Relaxed structures: P-3m1 SrMg2Sb2(0001) on R-3 YI3(0001)

7 cells of SrMg2Sb2(0001) on 3 of YI3(0001), with [41-50] along [10-10]; the film is strained by +4.3% and +4.3% in the plane and −2.6% along its normal. The learned potential PET-MAD placed the film on the substrate, for up to three pairs of terminations. DFT then relaxed up to 6 Å on each side of the interface, with the rest of the substrate held and the rest of the film rigid, and the same atoms of each slab alone.

The interface (54 I, 42 Mg, 42 Sb, 21 Sr and 18 Y atoms), relaxed in r2SCAN+rVV10:
177
Lattice="0 13.0037 0 -11.2615 -6.5019 0 0 0 56" pbc="T T F"
I -8.8 -2.099 7.528
I -5.048 -0.071 7.53
I -8.682 2.163 7.525
I -1.175 2.163 7.525
I -5.046 4.402 7.528
I -8.802 6.431 7.53
I -1.295 6.431 7.53
I -4.929 8.665 7.525
I -1.293 10.904 7.528
Y -3.76 -2.172 9.281
Y -7.514 -0.004 9.287
Y -0.006 -0.004 9.287
Y -7.514 4.33 9.281
Y -0.006 4.33 9.281
Y -3.76 6.497 9.287
I -10.089 -4.336 11.035
I -6.221 -2.105 11.037
I -9.975 -0.069 11.038
I -2.467 -0.069 11.038
I -6.335 2.166 11.035
I -9.975 4.397 11.037
I -2.468 4.397 11.037
I -6.221 6.433 11.038
I -2.581 8.668 11.035
I -8.791 -2.233 14.488
I -4.932 0.005 14.488
I -8.8 2.228 14.488
I -1.292 2.228 14.488
I -5.037 4.269 14.488
I -8.686 6.507 14.488
I -1.178 6.507 14.488
I -5.046 8.73 14.488
I -1.283 10.77 14.488
Y -3.754 -2.167 16.234
Y -7.508 4.335 16.234
Y 0 4.335 16.234
Y -7.508 -4.335 16.251
Y -3.754 2.167 16.251
Y 0 8.669 16.251
I -9.979 -4.269 17.997
I -6.215 -2.228 17.997
I -10.083 -0.005 17.997
I -2.575 -0.005 17.997
I -6.225 2.233 17.997
I -9.969 4.274 17.997
I -2.461 4.274 17.997
I -6.329 6.496 17.997
I -2.471 8.735 17.997
I -8.741 2.091 21.329
I -1.326 6.543 21.327
I -1.176 10.895 21.329
I -5.014 0.039 21.443
I -1.265 2.143 21.443
I -4.97 4.339 21.445
I -8.672 -2.192 21.456
I -8.758 6.596 21.46
I -5.07 8.629 21.452
Y -11.255 2.172 23.02
Y -7.498 -4.322 23.236
Y -7.507 0.03 23.16
Y -3.748 2.175 23.186
Y -3.729 6.507 23.155
Y -0.006 12.994 23.158
I -10.048 0.045 24.776
I -10.012 4.283 24.776
I -2.442 8.696 24.77
I -9.982 -4.441 25.003
I -6.356 -2.115 25.003
I -2.425 0.099 24.955
I -6.206 2.074 24.959
I -2.611 4.359 24.953
I -6.159 6.592 25.008
Mg -10.176 -5.191 28.206
Mg -6.969 -1.503 28.21
Mg -5.378 6.879 28.207
Mg -3.753 2.23 28.286
Mg -8.585 3.163 28.303
Mg -0.529 5.947 28.308
Mg -2.146 10.584 28.309
Sb -7.507 -4.274 28.809
Sb -4.294 -0.561 28.769
Sb -9.098 0.371 28.791
Sb -1.066 3.157 28.77
Sb -5.9 4.09 28.769
Sb -10.733 5.031 28.792
Sb -2.689 7.788 28.791
Sr -9.639 -2.428 30.822
Sr -1.598 0.381 30.828
Sr -6.432 1.288 30.828
Sr -11.26 2.229 30.838
Sr -3.23 5.02 30.828
Sr -8.039 5.96 30.822
Sr -4.842 9.655 30.823
Sb -10.189 -5.202 32.761
Sb -6.971 -1.486 32.761
Sb -3.754 2.229 32.761
Sb -8.58 3.158 32.761
Sb -0.536 5.944 32.761
Sb -5.363 6.873 32.761
Sb -2.145 10.588 32.761
Mg -7.507 -4.272 33.6
Mg -4.289 -0.557 33.6
Mg -9.116 0.372 33.6
Mg -1.072 3.159 33.6
Mg -5.898 4.088 33.6
Mg -10.725 5.016 33.6
Mg -2.681 7.803 33.6
Mg -10.188 -5.201 35.642
Mg -6.971 -1.486 35.642
Mg -3.753 2.23 35.642
Mg -8.58 3.159 35.642
Mg -0.536 5.945 35.642
Mg -5.362 6.874 35.642
Mg -2.144 10.589 35.642
Sb -7.508 -4.274 36.483
Sb -4.29 -0.558 36.483
Sb -9.117 0.371 36.483
Sb -1.073 3.157 36.483
Sb -5.899 4.086 36.483
Sb -10.726 5.015 36.483
Sb -2.682 7.801 36.483
Sr -9.652 -2.416 38.431
Sr -1.608 0.371 38.431
Sr -6.434 1.3 38.431
Sr -3.217 5.015 38.431
Sr -8.043 5.944 38.431
Sr 0.001 8.73 38.431
Sr -4.826 9.659 38.431
Sb -10.189 -5.202 40.379
Sb -6.971 -1.486 40.379
Sb -3.754 2.229 40.379
Sb -8.58 3.158 40.379
Sb -0.536 5.944 40.379
Sb -5.363 6.873 40.379
Sb -2.145 10.588 40.379
Mg -7.507 -4.272 41.218
Mg -4.289 -0.557 41.218
Mg -9.116 0.372 41.218
Mg -1.072 3.159 41.218
Mg -5.898 4.088 41.218
Mg -10.725 5.016 41.218
Mg -2.681 7.803 41.218
Mg -10.188 -5.201 43.26
Mg -6.971 -1.486 43.26
Mg -3.753 2.23 43.26
Mg -8.58 3.159 43.26
Mg -0.536 5.945 43.26
Mg -5.362 6.874 43.26
Mg -2.144 10.589 43.26
Sb -7.508 -4.274 44.1
Sb -4.29 -0.558 44.1
Sb -9.117 0.371 44.1
Sb -1.073 3.157 44.1
Sb -5.899 4.086 44.1
Sb -10.726 5.015 44.1
Sb -2.682 7.801 44.1
Sr -9.653 -2.412 46.016
Sr -1.609 0.375 46.016
Sr -6.435 1.304 46.016
Sr -3.218 5.019 46.016
Sr -8.044 5.948 46.016
Sr 0 8.734 46.016
Sr -4.826 9.663 46.016
Sb -10.191 -5.201 48.067
Sb -6.974 -1.486 48.067
Sb -3.756 2.229 48.067
Sb -8.582 3.158 48.067
Sb -0.538 5.945 48.067
Sb -5.365 6.874 48.067
Sb -2.147 10.589 48.067
Mg -7.513 -4.273 48.516
Mg -4.295 -0.557 48.516
Mg -9.122 0.371 48.516
Mg -1.078 3.158 48.516
Mg -5.904 4.087 48.516
Mg -10.73 5.016 48.516
Mg -2.687 7.802 48.516

The strained slab of P-3m1 SrMg2Sb2(0001) alone (42 Mg, 42 Sb and 21 Sr atoms), relaxed in r2SCAN+rVV10:
105
Lattice="0 13.0037 0 -11.2615 -6.5019 0 0 0 33.6" pbc="T T F"
Mg -10.189 -5.196 6.718
Mg -6.971 -1.481 6.717
Mg -3.754 2.234 6.718
Mg -8.58 3.163 6.719
Mg -0.536 5.95 6.718
Mg -5.362 6.879 6.717
Mg -2.145 10.594 6.718
Sb -7.506 -4.269 7.161
Sb -4.289 -0.553 7.161
Sb -9.115 0.375 7.162
Sb -1.072 3.162 7.161
Sb -5.897 4.09 7.161
Sb -10.724 5.019 7.161
Sb -2.679 7.806 7.161
Sr -9.651 -2.415 9.211
Sr -1.606 0.371 9.212
Sr -6.434 1.298 9.211
Sr -11.26 2.228 9.211
Sr -3.216 5.014 9.211
Sr -8.041 5.943 9.21
Sr -4.824 9.658 9.211
Sb -10.188 -5.203 11.127
Sb -6.971 -1.487 11.127
Sb -3.753 2.228 11.127
Sb -8.58 3.157 11.127
Sb -0.536 5.943 11.127
Sb -5.362 6.872 11.127
Sb -2.145 10.588 11.127
Mg -7.507 -4.273 11.967
Mg -4.289 -0.558 11.967
Mg -9.115 0.371 11.967
Mg -1.071 3.158 11.967
Mg -5.898 4.087 11.967
Mg -10.724 5.015 11.967
Mg -2.68 7.802 11.967
Mg -10.188 -5.202 14.008
Mg -6.971 -1.487 14.008
Mg -3.753 2.229 14.008
Mg -8.579 3.158 14.008
Mg -0.535 5.944 14.008
Mg -5.362 6.873 14.008
Mg -2.144 10.588 14.008
Sb -7.508 -4.274 14.849
Sb -4.29 -0.559 14.849
Sb -9.117 0.37 14.849
Sb -1.073 3.156 14.849
Sb -5.899 4.085 14.849
Sb -10.725 5.014 14.849
Sb -2.681 7.8 14.849
Sr -9.652 -2.417 16.798
Sr -1.608 0.37 16.798
Sr -6.434 1.299 16.798
Sr -11.26 2.228 16.798
Sr -3.216 5.014 16.798
Sr -8.043 5.943 16.798
Sr -4.825 9.658 16.798
Sb -10.188 -5.203 18.745
Sb -6.971 -1.487 18.745
Sb -3.753 2.228 18.745
Sb -8.58 3.157 18.745
Sb -0.536 5.943 18.745
Sb -5.362 6.872 18.745
Sb -2.145 10.588 18.745
Mg -7.507 -4.273 19.585
Mg -4.289 -0.558 19.585
Mg -9.115 0.371 19.585
Mg -1.071 3.158 19.585
Mg -5.898 4.087 19.585
Mg -10.724 5.015 19.585
Mg -2.68 7.802 19.585
Mg -10.188 -5.202 21.626
Mg -6.971 -1.487 21.626
Mg -3.753 2.229 21.626
Mg -8.579 3.158 21.626
Mg -0.535 5.944 21.626
Mg -5.362 6.873 21.626
Mg -2.144 10.588 21.626
Sb -7.508 -4.274 22.467
Sb -4.29 -0.559 22.467
Sb -9.117 0.37 22.467
Sb -1.073 3.156 22.467
Sb -5.899 4.085 22.467
Sb -10.725 5.014 22.467
Sb -2.681 7.8 22.467
Sr -9.652 -2.413 24.383
Sr -1.608 0.374 24.383
Sr -6.435 1.303 24.383
Sr -3.217 5.018 24.383
Sr -8.044 5.947 24.383
Sr 0 8.734 24.383
Sr -4.826 9.662 24.383
Sb -10.191 -5.202 26.434
Sb -6.973 -1.487 26.434
Sb -3.756 2.228 26.434
Sb -8.582 3.157 26.434
Sb -0.538 5.944 26.434
Sb -5.364 6.873 26.434
Sb -2.147 10.588 26.434
Mg -7.513 -4.274 26.883
Mg -4.295 -0.558 26.883
Mg -9.121 0.37 26.883
Mg -1.077 3.157 26.883
Mg -5.904 4.086 26.883
Mg -10.73 5.015 26.883
Mg -2.686 7.801 26.883
